Relaxed point defects in Na5Hf4Au3O12 (Cmcm)

Each is one defect in a periodic cell, named by the atoms that it adds and removes. Nearby atoms may have rearranged, and its site needn't be the most stable one. Unless it was free, the lattice is the bulk crystal's, which may come from another functional.

O in place of one Na atom (Au18Hf24Na29O73, charge -2, atomic moments summing to 0.9 μB), loosely relaxed in r2SCAN:
144
Lattice="-9.7892 0 0 -4.8946 8.4959 0 0 0 -23.3296" pbc="T T T"
Na -9.788 5.614 -23.281
Na -6.333 5.956 -23.209
Na -3.453 5.954 -23.21
O -6.738 2.008 -21.86
O -3.047 2.006 -21.856
O -4.892 4.453 -21.855
O -12.518 7.731 -21.923
O -7.058 7.732 -21.923
O -9.788 1.886 -21.76
O -11.656 4.856 -21.825
O -7.92 4.857 -21.822
O -9.787 7.28 -21.761
Hf -8.243 0.859 -20.792
Hf -1.543 0.86 -20.791
Hf -6.534 3.739 -20.771
Hf -3.248 3.739 -20.769
Hf -11.426 6.599 -20.698
Hf -8.147 6.6 -20.699
O -4.89 7.968 -20.718
Na -4.893 0.918 -20.251
Na -9.781 3.688 -20.143
O -7.806 2.638 -19.584
O -1.97 2.645 -19.584
O -4.892 3.134 -19.591
O -12.736 5.438 -19.524
O -6.834 5.44 -19.527
O -9.788 5.926 -19.536
O -11.734 8.325 -19.535
O -7.838 8.325 -19.532
O -9.789 0.893 -19.26
Na -4.889 6.444 -19.21
Au -7.869 2.672 -17.55
Au -1.905 2.695 -17.546
Au -4.903 3.077 -17.546
Au -12.721 5.452 -17.488
Au -6.857 5.467 -17.489
Au -9.799 5.899 -17.507
Au -7.91 8.345 -17.508
Au -11.661 8.36 -17.509
Au -9.803 0.436 -17.345
O -7.894 2.648 -15.456
O -4.895 3.12 -15.459
O -1.891 2.654 -15.45
O -12.79 5.501 -15.433
O -6.788 5.504 -15.431
O -9.791 5.95 -15.434
O -11.676 8.333 -15.434
O -7.9 8.331 -15.437
O -9.792 0.205 -15.329
Na -4.894 0.93 -14.978
Na -9.786 3.751 -14.962
Na -4.894 6.56 -14.798
Hf -8.141 0.926 -14.305
Hf -1.65 0.926 -14.303
Hf -6.534 3.751 -14.343
Hf -3.256 3.752 -14.34
Hf -11.424 6.592 -14.32
Hf -8.156 6.593 -14.32
O -9.791 1.663 -13.194
O -6.731 2.004 -13.205
O -3.062 2.004 -13.205
O -4.896 4.483 -13.226
O -11.633 4.823 -13.214
O -7.947 4.823 -13.217
O -9.791 7.301 -13.198
O -12.836 7.657 -13.198
O -6.748 7.657 -13.195
Na -8.293 2.849 -11.699
Na -4.897 2.796 -11.709
Na -11.287 2.85 -11.701
Na -9.79 5.621 -11.692
Na -6.398 5.648 -11.68
Na -3.393 5.647 -11.678
Na -11.288 8.482 -11.679
Na -8.295 8.482 -11.677
Na -4.896 8.475 -11.668
O -4.898 1.146 -10.154
O -7.96 0.8 -10.134
O -1.834 0.801 -10.132
O -6.738 3.642 -10.133
O -3.056 3.642 -10.135
O -9.792 3.985 -10.132
O -11.63 6.467 -10.122
O -7.954 6.466 -10.124
O -4.897 6.806 -10.128
Hf -6.539 1.873 -9.036
Hf -3.257 1.874 -9.036
Hf -11.43 4.706 -9.012
Hf -8.155 4.707 -9.011
Hf -13.049 7.537 -9.011
Hf -6.537 7.536 -9.012
Na -9.796 1.868 -8.688
Na -4.898 4.709 -8.681
Na -9.796 7.534 -8.688
O -4.897 2.566 -7.963
O -6.739 0.112 -7.936
O -3.059 0.11 -7.94
O -7.947 2.932 -7.936
O -1.851 2.934 -7.934
O -9.792 5.395 -7.925
O -12.839 5.771 -7.918
O -6.746 5.772 -7.917
O -4.898 8.223 -7.923
Au -6.678 0.087 -5.881
Au -3.121 0.071 -5.883
Au -4.883 2.673 -5.911
Au -8.031 2.915 -5.879
Au -1.77 2.933 -5.879
Au -9.78 5.496 -5.859
Au -12.898 5.751 -5.853
Au -6.691 5.77 -5.855
Au -4.886 8.325 -5.854
O -6.744 0.13 -3.854
O -3.047 0.129 -3.854
O -4.894 2.635 -3.879
O -7.976 2.997 -3.845
O -1.815 2.999 -3.847
O -9.789 5.434 -3.814
O -12.831 5.829 -3.815
O -6.752 5.832 -3.819
O -4.894 8.282 -3.809
Na -9.79 1.912 -2.958
Na -4.897 4.762 -3.011
Na -9.79 7.573 -3.043
Hf -6.536 1.923 -2.777
Hf -3.253 1.924 -2.777
Hf -11.435 4.761 -2.685
Hf -8.144 4.762 -2.685
Hf -13.064 7.598 -2.651
Hf -6.515 7.597 -2.652
O -7.893 0.876 -1.672
O -1.895 0.876 -1.675
O -4.894 1.222 -1.671
O -6.735 3.662 -1.659
O -3.053 3.661 -1.656
O -9.789 4.037 -1.602
O -11.625 6.518 -1.611
O -7.95 6.517 -1.61
O -4.894 6.827 -1.635
Na -6.328 0.123 -0.059
Na -3.46 0.121 -0.06
Na -4.894 2.908 -0.116
Na -11.268 2.768 -0.046
Na -8.308 2.766 -0.049

O in place of one Hf atom (Au18Hf23Na30O73, charge -2, atomic moments summing to 1.8 μB), loosely relaxed in r2SCAN:
144
Lattice="-9.7892 0 0 -4.8946 8.4959 0 0 0 -23.3296" pbc="T T T"
Na -4.955 8.439 -23.282
Na -3.418 0.072 -23.227
Na -11.298 2.906 -23.249
Na -5.06 2.74 -23.108
Na -6.385 5.602 -23.107
Na -8.114 3.081 -23.011
O -6.718 1.552 -22.037
O -4.643 4.607 -21.954
O -8.248 5.09 -21.949
O -9.813 1.667 -21.795
O -3.049 2.027 -21.766
O -11.564 4.904 -21.761
O -9.885 7.418 -21.752
O -12.947 7.601 -21.782
O -6.756 7.72 -21.758
Hf -8.134 0.921 -20.834
Hf -3.388 3.819 -20.701
Hf -11.447 6.627 -20.681
Hf -8.165 6.573 -20.689
Hf -1.67 0.968 -20.602
Na -9.798 3.879 -20.54
Na -5.005 1.056 -20.403
Na -4.983 6.479 -20.385
O -7.569 3.069 -20.307
O -9.824 0.17 -19.569
O -1.732 2.76 -19.552
O -3.151 0.008 -19.542
O -12.839 5.566 -19.519
O -9.847 5.964 -19.509
O -11.716 8.431 -19.532
O -4.685 3.065 -19.413
O -6.884 5.816 -19.397
O -8.373 2.558 -19.295
Au -9.803 0.212 -17.55
Au -1.767 2.755 -17.538
Au -4.819 3.11 -17.469
Au -12.82 5.546 -17.505
Au -6.816 5.629 -17.463
Au -9.813 5.932 -17.495
Au -11.65 8.435 -17.511
Au -7.99 8.452 -17.524
Au -7.963 2.759 -17.354
O -9.747 0.33 -15.455
O -1.848 2.718 -15.451
O -4.885 3.166 -15.387
O -12.768 5.537 -15.434
O -6.752 5.515 -15.39
O -9.759 5.974 -15.424
O -11.649 8.376 -15.431
O -7.882 8.365 -15.444
O -7.876 2.738 -15.33
Na -4.865 6.633 -14.907
Na -4.867 0.97 -14.849
Na -9.767 3.806 -14.758
Hf -1.605 0.963 -14.361
Hf -8.126 0.957 -14.301
Hf -3.222 3.794 -14.329
Hf -11.396 6.623 -14.326
Hf -8.119 6.628 -14.319
Hf -6.49 3.806 -14.248
O -9.769 1.668 -13.196
O -6.698 2.011 -13.162
O -3.016 2.028 -13.224
O -4.843 4.512 -13.155
O -11.587 4.859 -13.207
O -7.926 4.88 -13.16
O -9.765 7.344 -13.196
O -12.815 7.687 -13.202
O -6.704 7.705 -13.22
Na -6.368 0.025 -11.675
Na -3.362 0.026 -11.682
Na -11.269 2.844 -11.679
Na -4.852 2.822 -11.652
Na -9.755 5.654 -11.672
Na -6.368 5.688 -11.65
Na -3.361 5.687 -11.682
Na -4.896 8.471 -11.683
Na -8.263 2.825 -11.645
O -7.925 0.81 -10.097
O -1.819 0.8 -10.093
O -4.869 1.157 -10.103
O -6.706 3.638 -10.085
O -3.031 3.63 -10.1
O -9.762 3.986 -10.11
O -11.604 6.468 -10.104
O -7.925 6.467 -10.089
O -4.874 6.821 -10.114
Hf -6.508 1.874 -8.978
Hf -3.232 1.872 -8.98
Hf -11.405 4.702 -8.997
Hf -8.125 4.704 -8.98
Hf -13.022 7.538 -9
Hf -6.511 7.534 -8.98
Na -9.764 7.53 -8.65
Na -9.763 1.867 -8.649
Na -4.872 4.698 -8.647
O -6.717 0.101 -7.903
O -3.026 0.104 -7.892
O -4.868 2.555 -7.888
O -7.921 2.936 -7.888
O -1.819 2.94 -7.898
O -9.77 5.39 -7.907
O -12.817 5.769 -7.91
O -6.717 5.77 -7.885
O -4.867 8.221 -7.907
Au -6.654 0.067 -5.851
Au -9.756 5.468 -5.85
Au -12.911 5.696 -5.858
Au -3.105 0.052 -5.835
Au -4.871 2.639 -5.822
Au -8.006 2.876 -5.827
Au -1.753 2.884 -5.844
Au -6.647 5.717 -5.826
Au -4.878 8.312 -5.85
O -6.717 0.1 -3.824
O -3.052 0.1 -3.801
O -4.896 2.566 -3.781
O -7.955 2.922 -3.788
O -1.817 2.903 -3.812
O -9.768 5.394 -3.817
O -12.869 5.732 -3.824
O -6.717 5.744 -3.79
O -4.911 8.245 -3.816
Na -9.78 7.529 -2.968
Na -9.783 1.862 -2.863
Na -4.895 4.679 -2.855
Hf -6.54 1.859 -2.653
Hf -3.255 1.868 -2.661
Hf -11.415 4.689 -2.724
Hf -8.151 4.692 -2.654
Hf -13.059 7.528 -2.739
Hf -6.537 7.523 -2.67
O -11.623 6.466 -1.653
O -7.952 0.754 -1.65
O -1.848 0.788 -1.591
O -4.891 1.151 -1.589
O -6.751 3.616 -1.581
O -3.013 3.631 -1.629
O -9.802 4.009 -1.597
O -7.955 6.468 -1.622
O -4.885 6.828 -1.616
Na -11.346 8.352 -0.059
Na -9.852 5.725 -0.004
Na -3.324 5.676 -0.005

O in place of one Hf atom (Au18Hf23Na30O73, charge -6), loosely relaxed in r2SCAN:
144
Lattice="-9.7892 0 0 -4.8946 8.4959 0 0 0 -23.3296" pbc="T T T"
Na -9.838 5.754 -23.31
Na -3.419 0.07 -23.177
Na -11.234 2.9 -23.202
Na -14.655 8.448 -23.228
Na -6.348 5.583 -23.108
Na -5.077 2.701 -23.013
Na -8.098 3.113 -22.9
O -6.75 1.528 -22.098
O -8.221 5.138 -21.973
O -4.62 4.589 -21.947
O -9.803 1.679 -21.777
O -3.032 2.021 -21.777
O -11.518 4.876 -21.758
O -12.919 7.557 -21.77
O -6.735 7.723 -21.769
O -9.87 7.43 -21.74
Hf -8.083 1.005 -20.757
Hf -3.349 3.804 -20.688
Hf -11.445 6.628 -20.688
Hf -8.141 6.575 -20.679
Hf -1.633 0.961 -20.594
Na -9.708 3.886 -20.518
Na -5.031 1.088 -20.413
Na -4.958 6.463 -20.424
O -7.536 2.87 -20.147
O -3.169 0.033 -19.57
O -0.055 0.084 -19.593
O -1.716 2.762 -19.575
O -12.829 5.56 -19.525
O -9.823 5.959 -19.519
O -11.677 8.402 -19.527
O -4.617 3.037 -19.407
O -6.836 5.847 -19.405
O -8.623 2.498 -19.206
Au -9.827 0.103 -17.566
Au -1.724 2.769 -17.548
Au -4.845 3.025 -17.461
Au -12.857 5.548 -17.509
Au -6.725 5.63 -17.463
Au -9.8 5.87 -17.502
Au -11.621 8.426 -17.509
Au -8.036 8.46 -17.549
Au -8.157 2.688 -17.306
O -7.916 8.339 -15.455
O -9.759 0.268 -15.447
O -1.848 2.699 -15.444
O -4.908 3.118 -15.37
O -12.799 5.507 -15.423
O -6.739 5.474 -15.377
O -9.773 5.918 -15.416
O -11.643 8.35 -15.422
O -7.906 2.722 -15.29
Na -4.881 6.594 -14.962
Na -4.88 0.943 -14.901
Na -9.788 3.777 -14.755
Hf -1.624 0.924 -14.399
Hf -8.128 6.589 -14.355
Hf -8.133 0.918 -14.325
Hf -3.238 3.753 -14.343
Hf -11.408 6.588 -14.346
Hf -6.505 3.765 -14.241
O -9.787 1.641 -13.228
O -6.704 1.962 -13.17
O -3.033 1.985 -13.246
O -11.587 4.82 -13.229
O -7.95 4.853 -13.173
O -9.774 7.316 -13.223
O -12.831 7.645 -13.217
O -6.715 7.669 -13.248
O -4.852 4.476 -13.146
Na -11.222 2.765 -11.724
Na -8.349 2.763 -11.702
Na -4.842 2.792 -11.653
Na -3.377 5.615 -11.679
Na -9.759 5.653 -11.698
Na -11.262 8.472 -11.709
Na -8.277 8.479 -11.719
Na -4.901 8.464 -11.729
Na -6.364 5.627 -11.649
O -6.89 3.612 -10.283
O -2.877 3.595 -10.277
O -7.964 0.793 -10.218
O -1.817 0.79 -10.197
O -4.877 0.996 -10.215
O -9.771 4.01 -10.163
O -11.621 6.475 -10.177
O -7.922 6.476 -10.162
O -4.884 6.865 -10.188
Hf -6.497 1.92 -9.119
Hf -3.274 1.916 -9.08
Hf -11.425 4.698 -9.078
Hf -8.123 4.701 -9.062
Hf -13.032 7.566 -9.087
Hf -6.521 7.565 -9.069
Na -9.783 7.55 -8.615
O -4.893 2.88 -8.545
Na -9.763 1.887 -8.361
O -6.771 0.18 -7.977
O -3.003 0.159 -7.959
O -7.85 2.983 -7.928
O -1.887 2.98 -7.936
O -9.777 5.351 -7.946
O -12.745 5.837 -7.934
O -6.815 5.845 -7.9
O -4.876 8.18 -7.928
Na -4.891 4.751 -7.505
Au -6.658 0.2 -5.857
Au -4.807 2.333 -5.872
Au -9.755 5.373 -5.866
Au -12.697 5.865 -5.862
Au -4.872 8.257 -5.855
Au -3.099 0.131 -5.838
Au -1.946 2.949 -5.841
Au -7.754 2.965 -5.816
Au -6.849 5.885 -5.825
O -6.731 0.19 -3.771
O -1.868 2.95 -3.778
O -9.755 5.373 -3.811
O -12.756 5.824 -3.829
O -6.811 5.843 -3.792
O -4.904 8.234 -3.809
O -3.028 0.178 -3.749
O -7.877 2.971 -3.739
O -4.905 2.717 -3.379
Na -4.894 4.83 -3.306
Na -9.774 1.89 -2.955
Na -9.778 7.553 -3.023
Hf -11.404 4.709 -2.676
Hf -13.037 7.587 -2.683
Hf -3.296 1.921 -2.553
Hf -8.138 4.716 -2.595
Hf -6.546 7.588 -2.601
Hf -6.498 1.91 -2.518
O -8.001 0.763 -1.58
O -9.791 4.046 -1.569
O -11.611 6.496 -1.614
O -7.955 6.508 -1.582
O -4.88 6.832 -1.618
O -1.806 0.805 -1.513
O -4.877 1.045 -1.464
O -6.826 3.651 -1.454
O -2.913 3.657 -1.519
Na -3.307 5.638 -0.004
Na -11.336 8.326 -0.025

O in place of one Hf atom (Au18Hf23Na30O73, charge -3, atomic moments summing to 0.9 μB), loosely relaxed in r2SCAN:
144
Lattice="-9.7892 0 0 -4.8946 8.4959 0 0 0 -23.3296" pbc="T T T"
Na -9.853 5.735 -23.32
Na -3.307 5.691 -23.311
Na -3.421 0.097 -23.193
Na -11.282 2.925 -23.216
Na -4.895 8.436 -23.226
Na -5.072 2.718 -23.066
Na -6.361 5.637 -23.065
Na -8.068 3.127 -22.924
O -6.742 1.533 -22.11
O -4.629 4.605 -21.963
O -8.235 5.146 -21.98
O -9.811 1.685 -21.782
O -3.045 2.034 -21.773
O -11.549 4.902 -21.767
O -9.884 7.439 -21.752
O -12.933 7.584 -21.772
O -6.745 7.739 -21.767
Hf -8.084 1.009 -20.781
Hf -3.369 3.824 -20.698
Hf -11.45 6.647 -20.691
Hf -8.16 6.585 -20.685
Hf -1.641 0.978 -20.598
Na -9.742 3.898 -20.521
Na -5.021 1.085 -20.427
Na -4.96 6.495 -20.384
O -7.551 2.915 -20.177
O -9.843 0.134 -19.569
O -1.737 2.775 -19.554
O -3.157 0.033 -19.549
O -12.828 5.567 -19.516
O -9.837 5.978 -19.511
O -11.692 8.425 -19.521
O -4.665 3.076 -19.406
O -6.868 5.838 -19.401
O -8.568 2.533 -19.215
Au -9.816 0.196 -17.554
Au -1.774 2.768 -17.539
Au -4.824 3.099 -17.463
Au -12.815 5.551 -17.505
Au -6.792 5.622 -17.465
Au -9.808 5.927 -17.497
Au -11.647 8.441 -17.504
Au -7.988 8.458 -17.536
Au -8.079 2.717 -17.32
O -9.748 0.337 -15.437
O -1.864 2.71 -15.44
O -4.892 3.171 -15.372
O -12.761 5.53 -15.423
O -6.761 5.501 -15.376
O -9.765 5.978 -15.41
O -11.665 8.369 -15.412
O -7.874 8.355 -15.442
O -7.87 2.73 -15.294
Na -4.87 0.969 -14.969
Na -4.87 6.63 -15.039
Na -9.773 3.802 -14.833
Hf -1.607 0.958 -14.359
Hf -8.128 0.955 -14.285
Hf -3.228 3.791 -14.323
Hf -11.398 6.622 -14.318
Hf -8.121 6.623 -14.321
Hf -6.494 3.802 -14.235
O -9.777 1.668 -13.177
O -3.021 2.024 -13.208
O -11.588 4.853 -13.192
O -9.765 7.342 -13.181
O -12.815 7.683 -13.174
O -6.709 7.701 -13.207
O -6.698 2.006 -13.13
O -4.844 4.508 -13.133
O -7.931 4.88 -13.139
Na -6.365 0.032 -11.684
Na -3.366 0.047 -11.712
Na -8.271 2.84 -11.658
Na -4.852 2.802 -11.669
Na -11.275 2.854 -11.701
Na -9.753 5.644 -11.687
Na -6.366 5.705 -11.669
Na -3.362 5.7 -11.705
Na -4.896 8.454 -11.707
O -7.928 0.809 -10.093
O -1.823 0.797 -10.093
O -4.871 1.154 -10.1
O -6.708 3.635 -10.079
O -3.032 3.626 -10.098
O -9.762 3.983 -10.111
O -11.605 6.465 -10.103
O -7.926 6.464 -10.086
O -4.876 6.82 -10.115
Hf -6.51 1.871 -8.979
Hf -3.233 1.868 -8.982
Hf -11.406 4.699 -9.001
Hf -8.126 4.703 -8.98
Hf -13.023 7.536 -9.003
Hf -6.514 7.533 -8.985
Na -9.765 1.865 -8.698
Na -4.874 4.695 -8.693
Na -9.765 7.528 -8.696
O -6.71 0.093 -7.909
O -3.035 0.097 -7.898
O -4.87 2.56 -7.894
O -7.93 2.93 -7.891
O -1.812 2.933 -7.906
O -9.772 5.397 -7.914
O -12.827 5.761 -7.92
O -6.711 5.765 -7.89
O -4.869 8.227 -7.916
Au -6.643 0.061 -5.856
Au -1.745 2.874 -5.85
Au -9.757 5.472 -5.855
Au -12.92 5.688 -5.866
Au -4.88 8.317 -5.857
Au -3.11 0.047 -5.838
Au -4.873 2.646 -5.825
Au -8.012 2.87 -5.826
Au -6.641 5.709 -5.827
O -6.707 0.097 -3.833
O -3.052 0.096 -3.809
O -4.898 2.57 -3.789
O -7.956 2.917 -3.791
O -1.808 2.898 -3.824
O -9.765 5.396 -3.827
O -12.875 5.722 -3.838
O -6.711 5.741 -3.794
O -4.913 8.245 -3.828
Na -9.777 7.527 -2.957
Na -9.782 1.857 -2.838
Na -4.895 4.676 -2.832
Hf -13.059 7.524 -2.752
Hf -3.254 1.868 -2.664
Hf -11.414 4.686 -2.728
Hf -6.533 7.525 -2.662
Hf -6.539 1.857 -2.641
Hf -8.148 4.69 -2.649
O -7.957 0.745 -1.68
O -11.626 6.462 -1.67
O -1.849 0.789 -1.606
O -4.884 1.146 -1.606
O -6.748 3.618 -1.593
O -3.007 3.629 -1.644
O -9.805 4.015 -1.61
O -7.956 6.47 -1.639
O -4.88 6.832 -1.621
Na -11.372 8.331 -0.045

O in place of one Au atom (Au17Hf24Na30O73, charge -1), loosely relaxed in r2SCAN:
144
Lattice="-9.7892 0 0 -4.8946 8.4959 0 0 0 -23.3296" pbc="T T T"
Na -6.428 0.024 -23.324
Na -4.922 2.829 -23.322
Na -11.318 2.877 -23.313
Na -8.326 2.882 -23.297
Na -9.817 5.647 -23.316
Na -6.418 5.715 -23.325
O -9.844 1.645 -21.829
O -3.099 2.064 -21.81
O -4.941 4.527 -21.808
O -11.715 4.911 -21.813
O -7.946 4.929 -21.82
O -9.839 7.354 -21.825
O -12.891 7.723 -21.793
O -6.79 7.728 -21.798
O -6.811 2.076 -21.737
Hf -8.216 0.967 -20.682
Hf -1.686 0.993 -20.702
Hf -3.306 3.824 -20.693
Hf -6.565 3.852 -20.683
Hf -11.474 6.652 -20.693
Hf -8.202 6.655 -20.699
Na -4.952 1.007 -19.997
Na -4.948 6.671 -19.949
O -7.931 2.724 -19.551
O -1.993 2.706 -19.554
O -12.822 5.551 -19.55
O -9.843 6.077 -19.558
O -7.932 8.386 -19.557
O -9.844 0.389 -19.542
O -4.95 3.216 -19.546
Na -9.867 3.844 -19.482
O -6.858 5.556 -19.541
O -11.752 8.387 -19.545
O -8.318 2.963 -18.153
Au -9.778 0.303 -17.487
Au -2.029 2.671 -17.495
Au -4.971 3.134 -17.479
Au -12.832 5.561 -17.495
Au -6.744 5.553 -17.489
Au -9.821 6.145 -17.496
Au -7.91 8.383 -17.493
Au -11.69 8.451 -17.48
Na -9.49 3.643 -16.227
O -9.736 0.313 -15.451
O -1.818 2.711 -15.461
O -12.772 5.537 -15.458
O -6.734 5.519 -15.455
O -9.748 5.952 -15.457
O -4.858 3.141 -15.432
O -11.634 8.367 -15.435
O -7.86 8.36 -15.446
O -7.823 2.674 -15.325
Na -4.854 0.956 -14.795
Na -4.86 6.627 -14.781
Hf -8.102 1.003 -14.312
Hf -1.565 0.97 -14.319
Hf -6.526 3.755 -14.312
Hf -3.203 3.798 -14.311
Hf -11.389 6.602 -14.31
Hf -8.11 6.585 -14.32
O -2.998 2.023 -13.223
O -4.821 4.488 -13.189
O -11.642 4.885 -13.177
O -7.84 4.9 -13.159
O -9.742 7.313 -13.208
O -12.783 7.664 -13.202
O -6.694 7.687 -13.236
O -9.753 1.59 -13.15
O -6.638 1.99 -13.133
Na -6.365 0.023 -11.69
Na -3.342 0.004 -11.699
Na -4.862 2.79 -11.697
Na -11.241 2.854 -11.709
Na -8.248 2.857 -11.703
Na -9.742 5.601 -11.717
Na -6.326 5.672 -11.68
Na -3.361 5.688 -11.686
Na -14.623 8.434 -11.682
O -7.918 0.78 -10.069
O -1.813 0.778 -10.073
O -4.864 1.142 -10.096
O -6.706 3.618 -10.073
O -3.016 3.609 -10.087
O -9.759 3.978 -10.102
O -7.91 6.446 -10.082
O -11.602 6.451 -10.069
O -4.862 6.803 -10.089
Hf -6.505 1.855 -8.989
Hf -3.228 1.853 -8.99
Hf -11.402 4.685 -8.992
Hf -8.121 4.687 -8.989
Hf -13.015 7.517 -8.977
Hf -6.505 7.515 -8.984
Na -9.763 1.846 -8.68
Na -4.87 4.675 -8.673
Na -9.764 7.509 -8.674
O -6.708 0.088 -7.871
O -3.027 0.082 -7.878
O -4.866 2.539 -7.88
O -7.919 2.917 -7.877
O -1.818 2.918 -7.876
O -9.762 5.366 -7.883
O -12.816 5.742 -7.875
O -6.712 5.748 -7.872
O -4.867 8.203 -7.877
Au -3.111 0.047 -5.833
Au -6.674 0.066 -5.827
Au -4.879 2.623 -5.832
Au -8.012 2.875 -5.831
Au -1.772 2.892 -5.831
Au -9.768 5.449 -5.832
Au -12.9 5.704 -5.831
Au -6.671 5.718 -5.829
Au -4.88 8.284 -5.83
O -6.747 0.101 -3.779
O -3.072 0.101 -3.781
O -4.91 2.556 -3.776
O -7.965 2.932 -3.777
O -1.853 2.931 -3.781
O -9.801 5.388 -3.777
O -12.856 5.765 -3.78
O -6.751 5.762 -3.78
O -4.908 8.225 -3.776
Na -9.805 1.865 -2.972
Na -4.909 4.697 -2.999
Na -9.804 7.526 -2.99
Hf -6.551 1.872 -2.68
Hf -3.27 1.874 -2.681
Hf -11.442 4.703 -2.684
Hf -8.165 4.703 -2.677
Hf -13.059 7.537 -2.684
Hf -6.55 7.536 -2.689
O -7.965 0.801 -1.578
O -1.858 0.8 -1.581
O -4.912 1.164 -1.558
O -6.753 3.632 -1.571
O -3.072 3.638 -1.585
O -9.806 3.993 -1.559
O -11.647 6.466 -1.581
O -7.967 6.47 -1.585
O -4.911 6.82 -1.566
Na -3.427 0.034 -0.005
Na -3.43 5.705 -0.006
Na -4.931 8.481 0

O in place of one Au atom (Au17Hf24Na30O73, charge -3), loosely relaxed in r2SCAN:
144
Lattice="-9.7892 0 0 -4.8946 8.4959 0 0 0 -23.3296" pbc="T T T"
Na -6.351 0.105 -23.284
Na -3.467 0.069 -23.322
Na -4.899 2.792 -23.286
Na -11.283 2.901 -23.3
Na -8.292 2.904 -23.308
Na -9.783 5.591 -23.271
Na -6.416 5.759 -23.262
Na -3.419 5.751 -23.269
Na -4.926 8.454 -23.236
O -6.852 7.689 -21.984
O -9.772 1.83 -21.915
O -6.743 2.063 -21.854
O -3.071 2.086 -21.898
O -7.956 4.839 -21.858
O -9.824 7.291 -21.86
O -12.743 7.729 -21.923
O -4.912 4.489 -21.84
O -11.653 4.863 -21.839
Hf -8.226 0.944 -20.757
Hf -1.689 0.89 -20.743
Hf -6.566 3.796 -20.742
Hf -3.27 3.772 -20.728
Hf -11.445 6.645 -20.73
Hf -8.164 6.685 -20.7
Na -9.82 3.794 -20.193
O -0.04 0.06 -20.091
O -7.938 8.375 -19.704
Na -4.915 0.962 -19.584
O -7.925 2.676 -19.565
O -1.927 2.652 -19.592
O -4.915 3.216 -19.557
O -12.725 5.482 -19.562
O -6.904 5.474 -19.568
O -9.816 6.018 -19.569
O -11.746 8.347 -19.577
Na -4.916 6.559 -19.321
Au -9.649 0.668 -17.498
Au -1.864 2.641 -17.5
Au -8.005 2.773 -17.498
Au -4.92 3.243 -17.5
Au -12.652 5.423 -17.499
Au -6.939 5.462 -17.5
Au -9.801 5.994 -17.501
O -5.746 7.393 -17.5
Au -11.801 8.319 -17.499
Na -4.914 6.557 -15.683
Na -4.906 0.961 -15.444
O -1.923 2.647 -15.407
O -7.921 2.672 -15.431
O -4.911 3.215 -15.442
O -12.721 5.479 -15.437
O -6.901 5.47 -15.432
O -9.811 6.015 -15.431
O -11.739 8.345 -15.422
O -7.933 8.371 -15.294
O -0.032 0.057 -14.911
Na -9.818 3.792 -14.804
Hf -1.683 0.885 -14.257
Hf -6.561 3.792 -14.256
Hf -3.265 3.767 -14.27
Hf -11.438 6.643 -14.269
Hf -8.16 6.681 -14.298
Hf -8.219 0.94 -14.24
O -4.905 4.483 -13.158
O -11.645 4.858 -13.161
O -9.766 1.825 -13.081
O -6.742 2.062 -13.14
O -3.063 2.083 -13.1
O -7.949 4.837 -13.14
O -9.818 7.285 -13.138
O -12.738 7.722 -13.075
O -6.844 7.685 -13.016
Na -4.919 8.448 -11.764
Na -6.347 0.102 -11.714
Na -3.46 0.069 -11.678
Na -4.896 2.789 -11.711
Na -11.276 2.892 -11.7
Na -8.288 2.903 -11.688
Na -9.776 5.588 -11.724
Na -3.405 5.74 -11.726
Na -6.404 5.752 -11.738
O -7.944 0.817 -10.061
O -1.855 0.818 -10.054
O -4.901 1.176 -10.076
O -6.739 3.647 -10.051
O -3.06 3.649 -10.055
O -9.795 4.01 -10.069
O -11.637 6.473 -10.06
O -7.955 6.473 -10.054
O -4.9 6.844 -10.096
Hf -6.543 1.885 -8.978
Hf -3.259 1.888 -8.98
Hf -11.437 4.719 -8.982
Hf -8.153 4.719 -8.979
Hf -13.05 7.552 -8.999
Hf -6.54 7.55 -8.994
Na -9.798 1.875 -8.715
Na -4.902 4.709 -8.706
Na -9.795 7.537 -8.685
O -6.736 0.108 -7.875
O -3.068 0.108 -7.876
O -4.9 2.58 -7.877
O -7.969 2.937 -7.874
O -1.836 2.941 -7.873
O -9.795 5.413 -7.877
O -12.861 5.778 -7.877
O -6.729 5.777 -7.874
O -4.9 8.239 -7.884
Au -6.679 0.079 -5.834
Au -3.132 0.061 -5.835
Au -4.89 2.657 -5.835
Au -8.04 2.889 -5.835
Au -1.771 2.905 -5.834
Au -9.784 5.493 -5.835
Au -12.928 5.727 -5.834
Au -6.667 5.744 -5.834
Au -4.894 8.32 -5.835
O -6.742 0.11 -3.794
O -3.072 0.109 -3.793
O -4.905 2.58 -3.791
O -7.975 2.94 -3.794
O -1.841 2.943 -3.796
O -9.801 5.415 -3.792
O -12.867 5.78 -3.791
O -6.735 5.779 -3.794
O -4.905 8.241 -3.785
Na -9.804 1.877 -2.954
Na -4.91 4.707 -2.97
Na -9.801 7.539 -2.981
Hf -6.548 1.887 -2.69
Hf -3.264 1.89 -2.689
Hf -11.443 4.722 -2.686
Hf -8.16 4.72 -2.689
Hf -13.056 7.554 -2.67
Hf -6.545 7.552 -2.674
O -7.95 0.82 -1.608
O -1.859 0.82 -1.615
O -4.906 1.179 -1.592
O -6.745 3.649 -1.618
O -3.065 3.65 -1.614
O -9.801 4.013 -1.598
O -11.643 6.476 -1.609
O -7.962 6.476 -1.615
O -4.905 6.847 -1.572
